Relaxed structures from a DFT study of the reaction H* + H* → H2(g) (recombinative desorption; both atoms leave one Ge atom) with both atoms from the first of two neighbouring top atoms that aren't dimerised (GeH-H and GeH-H) on H-covered Si(001)-2×1

They can include metastable forms and reference structures, such as a clean host or a free molecule. Learned potentials proposed many of the starting structures, and made any amorphous part.

A slab (Ge2H50Si110), relaxed in r2SCAN+rVV10 with the first 64 atoms held:
162
Lattice="15.3748 0 0 0 15.3748 0 0 0 27.5" pbc="T T F"
H 1.922 0.789 6
H 5.766 0.789 6
H 9.609 0.789 6
H 13.453 0.789 6
H 1.922 3.055 6
H 5.766 3.055 6
H 9.609 3.055 6
H 13.453 3.055 6
H 1.922 4.633 6
H 5.766 4.633 6
H 9.609 4.633 6
H 13.453 4.633 6
H 1.922 6.899 6
H 5.766 6.899 6
H 9.609 6.899 6
H 13.453 6.899 6
H 1.922 8.476 6
H 5.766 8.476 6
H 9.609 8.476 6
H 13.453 8.476 6
H 1.922 10.742 6
H 5.766 10.742 6
H 9.609 10.742 6
H 13.453 10.742 6
H 1.922 12.32 6
H 5.766 12.32 6
H 9.609 12.32 6
H 13.453 12.32 6
H 1.922 14.586 6
H 5.766 14.586 6
H 9.609 14.586 6
H 13.453 14.586 6
Si 1.922 1.922 6.968
Si 5.766 1.922 6.968
Si 9.609 1.922 6.968
Si 13.453 1.922 6.968
Si 1.922 5.766 6.968
Si 5.766 5.766 6.968
Si 9.609 5.766 6.968
Si 13.453 5.766 6.968
Si 1.922 9.609 6.968
Si 5.766 9.609 6.968
Si 9.609 9.609 6.968
Si 13.453 9.609 6.968
Si 1.922 13.453 6.968
Si 5.766 13.453 6.968
Si 9.609 13.453 6.968
Si 13.453 13.453 6.968
Si 0 1.922 8.327
Si 3.844 1.922 8.327
Si 7.687 1.922 8.327
Si 11.531 1.922 8.327
Si 0 5.766 8.327
Si 3.844 5.766 8.327
Si 7.687 5.766 8.327
Si 11.531 5.766 8.327
Si 0 9.609 8.327
Si 3.844 9.609 8.327
Si 7.687 9.609 8.327
Si 11.531 9.609 8.327
Si 0 13.453 8.327
Si 3.844 13.453 8.327
Si 7.687 13.453 8.327
Si 11.531 13.453 8.327
Si 3.877 0 9.684
Si 7.653 0 9.683
Si 11.565 0 9.683
Si 15.342 0 9.684
Si 3.87 3.839 9.675
Si 7.667 3.848 9.693
Si 11.552 3.848 9.693
Si 15.348 3.839 9.675
Si 3.877 7.687 9.684
Si 7.653 7.687 9.686
Si 11.565 7.687 9.686
Si 15.342 7.687 9.684
Si 3.87 11.535 9.675
Si 7.667 11.527 9.693
Si 11.552 11.527 9.693
Si 15.348 11.535 9.675
Si 1.922 0 10.957
Si 9.609 0 10.954
Si 1.922 3.842 10.955
Si 9.609 3.878 11.005
Si 1.922 7.687 10.957
Si 9.609 7.687 10.962
Si 1.922 11.533 10.955
Si 9.609 11.497 11.005
Si 5.765 0 11.126
Si 13.453 0 11.126
Si 5.757 3.828 11.103
Si 13.461 3.828 11.103
Si 5.764 7.687 11.127
Si 13.454 7.687 11.127
Si 5.757 11.547 11.103
Si 13.461 11.547 11.103
Si 1.922 1.921 12.273
Si 9.609 1.923 12.275
Si 1.922 5.763 12.271
Si 9.609 5.821 12.344
Si 1.922 9.612 12.27
Si 9.609 9.554 12.344
Si 1.922 13.453 12.273
Si 9.609 13.452 12.275
Si 5.764 1.921 12.525
Si 13.454 1.921 12.525
Si 5.751 5.735 12.496
Si 13.468 5.736 12.496
Si 5.751 9.639 12.496
Si 13.468 9.639 12.496
Si 5.764 13.454 12.525
Si 13.454 13.454 12.525
Si 0.109 1.922 13.766
Si 3.734 1.922 13.766
Si 7.797 1.916 13.766
Si 11.421 1.916 13.766
Si 7.745 5.737 13.774
Si 11.473 5.738 13.774
Si 0.107 5.761 13.759
Si 3.736 5.761 13.759
Si 0.107 9.614 13.759
Si 3.736 9.614 13.759
Si 7.745 9.637 13.774
Si 11.473 9.637 13.774
Si 0.11 13.453 13.766
Si 3.734 13.453 13.767
Si 7.797 13.458 13.766
Si 11.421 13.459 13.766
Si 0.717 0 14.985
Si 3.126 0 14.985
Si 8.405 0 14.989
Si 10.813 0 14.989
Si 0.717 3.844 14.985
Si 3.126 3.844 14.985
Si 8.403 3.83 14.994
Si 10.816 3.831 14.994
Si 0.719 7.687 14.97
Si 3.124 7.687 14.969
Si 0.718 11.53 14.984
Si 3.126 11.53 14.985
Si 8.402 11.544 14.994
Si 10.816 11.544 14.994
Ge 7.552 7.687 15.133
Ge 11.665 7.687 15.133
H 6.13 7.687 15.715
H 13.086 7.687 15.718
H 8.513 7.687 16.322
H 10.702 7.687 16.32
H 0.182 0 16.379
H 3.661 0.001 16.379
H 7.868 -0.001 16.382
H 11.351 0.001 16.382
H 0.18 3.845 16.378
H 3.663 3.846 16.378
H 7.872 3.822 16.39
H 11.348 3.822 16.389
H 0.206 7.688 16.371
H 3.637 7.688 16.371
H 0.18 11.528 16.377
H 3.663 11.529 16.378
H 7.872 11.553 16.389
H 11.347 11.553 16.389

A slab (Ge2H48Si110), relaxed in r2SCAN+rVV10 with the first 64 atoms held:
160
Lattice="15.3748 0 0 0 15.3748 0 0 0 27.5" pbc="T T F"
H 1.922 0.789 6
H 5.766 0.789 6
H 9.609 0.789 6
H 13.453 0.789 6
H 1.922 3.055 6
H 5.766 3.055 6
H 9.609 3.055 6
H 13.453 3.055 6
H 1.922 4.633 6
H 5.766 4.633 6
H 9.609 4.633 6
H 13.453 4.633 6
H 1.922 6.899 6
H 5.766 6.899 6
H 9.609 6.899 6
H 13.453 6.899 6
H 1.922 8.476 6
H 5.766 8.476 6
H 9.609 8.476 6
H 13.453 8.476 6
H 1.922 10.742 6
H 5.766 10.742 6
H 9.609 10.742 6
H 13.453 10.742 6
H 1.922 12.32 6
H 5.766 12.32 6
H 9.609 12.32 6
H 13.453 12.32 6
H 1.922 14.586 6
H 5.766 14.586 6
H 9.609 14.586 6
H 13.453 14.586 6
Si 1.922 1.922 6.968
Si 5.766 1.922 6.968
Si 9.609 1.922 6.968
Si 13.453 1.922 6.968
Si 1.922 5.766 6.968
Si 5.766 5.766 6.968
Si 9.609 5.766 6.968
Si 13.453 5.766 6.968
Si 1.922 9.609 6.968
Si 5.766 9.609 6.968
Si 9.609 9.609 6.968
Si 13.453 9.609 6.968
Si 1.922 13.453 6.968
Si 5.766 13.453 6.968
Si 9.609 13.453 6.968
Si 13.453 13.453 6.968
Si 0 1.922 8.327
Si 3.844 1.922 8.327
Si 7.687 1.922 8.327
Si 11.531 1.922 8.327
Si 0 5.766 8.327
Si 3.844 5.766 8.327
Si 7.687 5.766 8.327
Si 11.531 5.766 8.327
Si 0 9.609 8.327
Si 3.844 9.609 8.327
Si 7.687 9.609 8.327
Si 11.531 9.609 8.327
Si 0 13.453 8.327
Si 3.844 13.453 8.327
Si 7.687 13.453 8.327
Si 11.531 13.453 8.327
Si 3.876 0 9.683
Si 7.652 0 9.682
Si 11.563 0 9.684
Si 15.341 0 9.685
Si 3.877 3.843 9.682
Si 7.658 3.845 9.688
Si 11.555 3.846 9.688
Si 15.346 3.842 9.68
Si 3.88 7.687 9.684
Si 7.653 7.687 9.685
Si 11.565 7.687 9.681
Si 15.344 7.687 9.684
Si 3.878 11.532 9.682
Si 7.658 11.53 9.688
Si 11.555 11.529 9.688
Si 15.346 11.533 9.68
Si 1.922 0 10.957
Si 9.607 0 10.955
Si 1.924 3.842 10.956
Si 9.605 3.859 10.979
Si 1.925 7.687 10.957
Si 9.613 7.687 10.955
Si 1.924 11.533 10.956
Si 9.605 11.516 10.979
Si 5.764 0 11.124
Si 13.451 0 11.126
Si 5.764 3.842 11.123
Si 13.456 3.832 11.113
Si 5.766 7.687 11.129
Si 13.452 7.687 11.123
Si 5.765 11.533 11.123
Si 13.456 11.543 11.113
Si 1.922 1.921 12.274
Si 9.603 1.922 12.273
Si 1.927 5.764 12.271
Si 9.587 5.794 12.301
Si 1.927 9.61 12.271
Si 9.587 9.581 12.3
Si 1.922 13.453 12.273
Si 9.603 13.453 12.273
Si 5.766 1.921 12.525
Si 13.451 1.92 12.53
Si 5.777 5.759 12.523
Si 13.47 5.752 12.508
Si 5.777 9.615 12.523
Si 13.47 9.622 12.508
Si 5.766 13.454 12.524
Si 13.451 13.454 12.53
Si 11.437 5.698 13.739
Si 11.437 9.677 13.739
Si 0.11 1.921 13.767
Si 3.735 1.921 13.766
Si 7.793 1.922 13.768
Si 11.415 1.913 13.765
Si 0.115 5.761 13.765
Si 3.742 5.764 13.76
Si 7.783 5.819 13.802
Si 0.115 9.613 13.765
Si 3.742 9.611 13.76
Si 7.783 9.555 13.802
Si 0.11 13.453 13.767
Si 3.735 13.453 13.766
Si 7.793 13.452 13.768
Si 11.415 13.462 13.766
Si 0.718 0 14.987
Si 3.127 0 14.986
Si 8.397 0 14.987
Si 10.804 0 14.99
Si 0.722 3.842 14.987
Si 3.13 3.845 14.984
Si 10.79 3.819 14.995
Si 8.38 3.857 14.974
Si 0.721 7.687 14.98
Si 3.132 7.687 14.978
Ge 11.198 7.688 15.019
Si 0.722 11.533 14.987
Si 3.13 11.53 14.984
Si 8.379 11.517 14.974
Si 10.79 11.556 14.995
Ge 7.842 7.687 15.398
H 9.633 7.688 15.587
H 0.182 -0.001 16.381
H 3.661 0 16.38
H 7.863 0 16.382
H 11.346 0.001 16.381
H 0.185 3.846 16.38
H 3.665 3.846 16.378
H 7.863 3.837 16.376
H 11.341 3.84 16.382
H 0.183 7.687 16.374
H 3.665 7.688 16.374
H 11.892 7.688 16.39
H 0.185 11.528 16.38
H 3.665 11.53 16.378
H 7.863 11.537 16.376
H 11.341 11.536 16.382
